Relaxed crystal structures

CrZrSe3F (P3m1), relaxed in r2SCAN+rVV10:
{"group": "P3m1", "cell": {"a": 3.743, "c": 9.765}, "sites": [["Cr", "1a", 0, 0, 0], ["Zr", "1b", "1/3", "2/3", 0.3767], ["Se", "1b", "1/3", "2/3", 0.8692], ["Se", "1c", "2/3", "1/3", 0.1577], ["Se", "1c", "2/3", "1/3", 0.5487], ["F", "1a", 0, 0, 0.3527]]}

CrZrSe3F (P21/m), relaxed in r2SCAN+rVV10:
{"group": "P2_1/m", "cell": {"a": 11.87, "b": 3.675, "c": 6.201, "beta": 100.5}, "sites": [["Cr", "2e", 0.1307, 0.25, 0.0345], ["Zr", "2e", 0.3736, 0.75, 0.0778], ["Se", "2e", 0.0513, 0.75, 0.2334], ["Se", "2e", 0.3248, 0.25, 0.3412], ["Se", "2e", 0.2018, 0.75, 0.7895], ["F", "2e", 0.4407, 0.25, 0.9128]]}

CrZrSe3F (P-3m1), relaxed in r2SCAN+rVV10:
{"group": "P-3m1", "cell": {"a": 3.746, "c": 42.389}, "sites": [["Zr", "1a", 0, 0, 0], ["F", "2d", "1/3", "2/3", 0.0076], ["F", "2c", 0, 0, 0.045], ["Se", "2d", "2/3", "1/3", 0.1078], ["Zr", "2c", 0, 0, 0.1452], ["Se", "2d", "1/3", "2/3", 0.1826], ["Se", "2d", "2/3", "1/3", 0.2541], ["Cr", "2c", 0, 0, 0.2843], ["Se", "2d", "1/3", "2/3", 0.3213], ["Cr", "2d", "2/3", "1/3", 0.3582], ["Se", "2c", 0, 0, 0.3884], ["Se", "2d", "1/3", "2/3", 0.4626], ["Zr", "1b", 0, 0, 0.5]]}

CrZrSe3F (C2/m), relaxed in r2SCAN+rVV10:
{"group": "C2/m", "cell": {"a": 14.774, "b": 3.756, "c": 9.136, "beta": 105.34}, "sites": [["Zr", "4i", 0.8914, 0, 0.0558], ["F", "4i", 0.9531, 0, 0.8777], ["Se", "4i", 0.4336, 0, 0.2623], ["Se", "4i", 0.721, 0, 0.1431], ["Cr", "4i", 0.2836, 0, 0.356], ["Se", "4i", 0.8503, 0, 0.5309]]}

CrZrSe3F (C2/m), relaxed in r2SCAN+rVV10:
{"group": "C2/m", "cell": {"a": 6.463, "b": 11.026, "c": 42.434, "beta": 93.13}, "sites": [["Zr", "8j", 0.0187, 0.3086, 0.0499], ["F", "4g", 0, 0.307, 0], ["F", "4i", 0.5171, 0, 0.0449], ["F", "8j", 0.2048, 0.1498, 0.0472], ["F", "8j", 0.8299, 0.1506, 0.0458], ["Se", "8j", 0.0439, 0.3274, 0.1105], ["Se", "4i", 0.0262, 0, 0.1117], ["Cr", "8j", 0.3875, 0.338, 0.1456], ["Cr", "4i", 0.3714, 0, 0.1409], ["Se", "8j", 0.7326, 0.3383, 0.1762], ["Se", "4i", 0.7127, 0, 0.176], ["Cr", "4i", 0.4004, 0, 0.2144], ["Se", "8j", 0.0832, 0.3317, 0.2453], ["Se", "4i", 0.0799, 0, 0.2456], ["Cr", "8j", 0.4273, 0.333, 0.2801], ["Zr", "4i", 0.432, 0, 0.2875], ["Se", "8j", 0.7556, 0.3179, 0.3151], ["Se", "4i", 0.8043, 0, 0.3152], ["Se", "8j", 0.1294, 0.3335, 0.3884], ["Se", "4i", 0.13, 0, 0.3884], ["Zr", "8j", 0.4752, 0.3333, 0.4263], ["Zr", "4i", 0.4752, 0, 0.4264], ["Se", "8j", 0.8207, 0.3332, 0.4642], ["Se", "4i", 0.8211, 0, 0.4642]]}

CrZrSe3F (P-1), relaxed in r2SCAN+rVV10:
{"group": "P-1", "cell": {"a": 6.467, "b": 6.396, "c": 42.502, "alpha": 88.41, "beta": 93.12, "gamma": 120.37}, "sites": [["Zr", "2i", 0.3279, 0.6174, 0.0498], ["Zr", "2i", 0.7106, 0.3828, 0.0498], ["F", "2i", 0.307, 0.6141, 0], ["F", "2i", 0.5175, 0.0001, 0.0449], ["F", "2i", 0.3552, 0.2999, 0.0472], ["F", "2i", 0.0553, 0.7003, 0.0471], ["F", "2i", 0.981, 0.3014, 0.0458], ["F", "2i", 0.6797, 0.6989, 0.0458], ["Se", "2i", 0.371, 0.6558, 0.1103], ["Se", "2i", 0.7162, 0.3444, 0.1103], ["Se", "2i", 0.0275, 0.001, 0.1115], ["Cr", "2i", 0.7257, 0.6763, 0.1451], ["Cr", "2i", 0.0498, 0.3244, 0.1453], ["Cr", "2i", 0.3716, 0.0004, 0.1407], ["Se", "2i", 0.0693, 0.6762, 0.1759], ["Se", "2i", 0.3958, 0.3257, 0.1759], ["Se", "2i", 0.7143, -0.0007, 0.1759], ["Cr", "2i", 0.401, 0.0004, 0.2131], ["Se", "2i", 0.4106, 0.6763, 0.2467], ["Se", "2i", 0.74, 0.3195, 0.2466], ["Se", "2i", 0.0987, 0.0053, 0.2468], ["Zr", "2i", 0.763, 0.6675, 0.2853], ["Cr", "2i", 0.094, 0.3337, 0.28], ["Cr", "2i", 0.4288, 0.0006, 0.2847], ["Se", "2i", 0.1195, 0.6573, 0.3162], ["Se", "2i", 0.4156, 0.3199, 0.3162], ["Se", "2i", 0.7811, 0.0234, 0.3163], ["Se", "2i", 0.4637, 0.667, 0.3886], ["Se", "2i", 0.7965, 0.3338, 0.3886], ["Se", "2i", 0.1298, -0.0002, 0.3886], ["Zr", "2i", 0.8089, 0.6669, 0.4265], ["Zr", "2i", 0.1422, 0.3335, 0.4264], ["Zr", "2i", 0.4755, 0.0002, 0.4264], ["Se", "2i", 0.1545, 0.6667, 0.4643], ["Se", "2i", 0.4875, 0.3333, 0.4643], ["Se", "2i", 0.8212, 0.0004, 0.4643]]}

Cr4Zr3Se12 (P-3m1), relaxed in r2SCAN+rVV10:
{"group": "P-3m1", "cell": {"a": 3.701, "c": 36.631}, "sites": [["Se", "2d", "2/3", "1/3", 0.0414], ["Zr", "2c", 0, 0, 0.0853], ["Se", "2d", "1/3", "2/3", 0.1291], ["Se", "2d", "2/3", "1/3", 0.212], ["Cr", "2c", 0, 0, 0.2473], ["Se", "2d", "1/3", "2/3", 0.291], ["Cr", "2d", "2/3", "1/3", 0.3347], ["Se", "2c", 0, 0, 0.37], ["Se", "2d", "1/3", "2/3", 0.4561], ["Zr", "1b", 0, 0, 0.5]]}

Cr4Zr3Se12 (P3), relaxed in r2SCAN+rVV10:
{"group": "P3", "cell": {"a": 6.411, "c": 24.091}, "sites": [["Se", "3d", 0.3332, -0.0002, 0.0628], ["Zr", "1a", 0, 0, 0.1292], ["Zr", "1b", "1/3", "2/3", 0.1292], ["Zr", "1c", "2/3", "1/3", 0.1292], ["Se", "3d", 0.6665, 0.0001, 0.1962], ["Se", "3d", 0.3193, 0.0005, 0.323], ["Cr", "1a", 0, 0, 0.3867], ["Zr", "1b", "1/3", "2/3", 0.3838], ["Zr", "1c", "2/3", "1/3", 0.3841], ["Se", "3d", 0.6767, -0.0008, 0.4517], ["Cr", "1a", 0, 0, 0.5152], ["Se", "3d", 0.3244, 0.0084, 0.5759], ["Cr", "1a", 0, 0, 0.6415], ["Cr", "1b", "1/3", "2/3", 0.6269], ["Cr", "1c", "2/3", "1/3", 0.6342], ["Se", "3d", 0.6477, 0.9899, 0.6904], ["Cr", "1b", "1/3", "2/3", 0.7567], ["Se", "3d", 0.3323, 0.0031, 0.8118], ["Cr", "1a", 0, 0, 0.8728], ["Zr", "1b", "1/3", "2/3", 0.8853], ["Cr", "1c", "2/3", "1/3", 0.8725], ["Se", "3d", 0.6974, 0.0311, 0.9345]]}

CrZrSe3F (Pnma), relaxed in r2SCAN+rVV10:
{"group": "Pnma", "cell": {"a": 6.525, "b": 3.721, "c": 41.12}, "sites": [["Cr", "4c", 0.2356, 0.25, 0.0026], ["Cr", "4c", 0.2521, 0.25, 0.9287], ["Zr", "4c", 0.0787, 0.25, 0.3586], ["Zr", "4c", 0.0822, 0.25, 0.7186], ["Se", "4c", 0.0796, 0.25, 0.6023], ["Se", "4c", 0.0898, 0.25, 0.4676], ["Se", "4c", 0.2437, 0.25, 0.1776], ["Se", "4c", 0.2501, 0.25, 0.8193], ["Se", "4c", 0.4097, 0.25, 0.3973], ["Se", "4c", 0.427, 0.25, 0.5342], ["F", "4c", 0.3542, 0.25, 0.7446], ["F", "4c", 0.4269, 0.25, 0.2417]]}
